Relaxed surfaces of LaGeSe3 (P21/c)

Miller indices refer to the conventional cell with roughly a = 14.4 Å, b = 4.2 Å, c = 8.6 Å, beta = 90.5°. A slab's termination, or an adsorbate's site, needn't be the most stable one. Unless it was free, the lattice is the bulk crystal's, which may come from another functional.

A (100) slab (4 Ge, 4 La and 12 Se atoms), relaxed in r2SCAN+D4:
20
Lattice="4.1122 0 0 0 8.6722 0 0 0 27.1399" pbc="T T F"
Ge 1.057 2.304 7.937
Ge 0.999 6.64 7.937
Se 3.096 0.691 8.126
Se 3.072 5.027 8.126
Se 1.045 2.81 10.451
Se 1.011 7.146 10.451
La 2.986 0.653 11.159
La 3.182 4.989 11.159
Se 0.721 0.702 13.559
Se 3.391 2.731 13.581
Se 1.335 5.038 13.559
Se 2.778 7.068 13.581
La 1.126 2.78 15.981
La 0.93 7.116 15.981
Se 3.067 0.624 16.689
Se 3.101 4.96 16.689
Se 1.016 2.742 19.014
Se 1.04 7.078 19.014
Ge 3.055 1.129 19.203
Ge 3.113 5.466 19.203
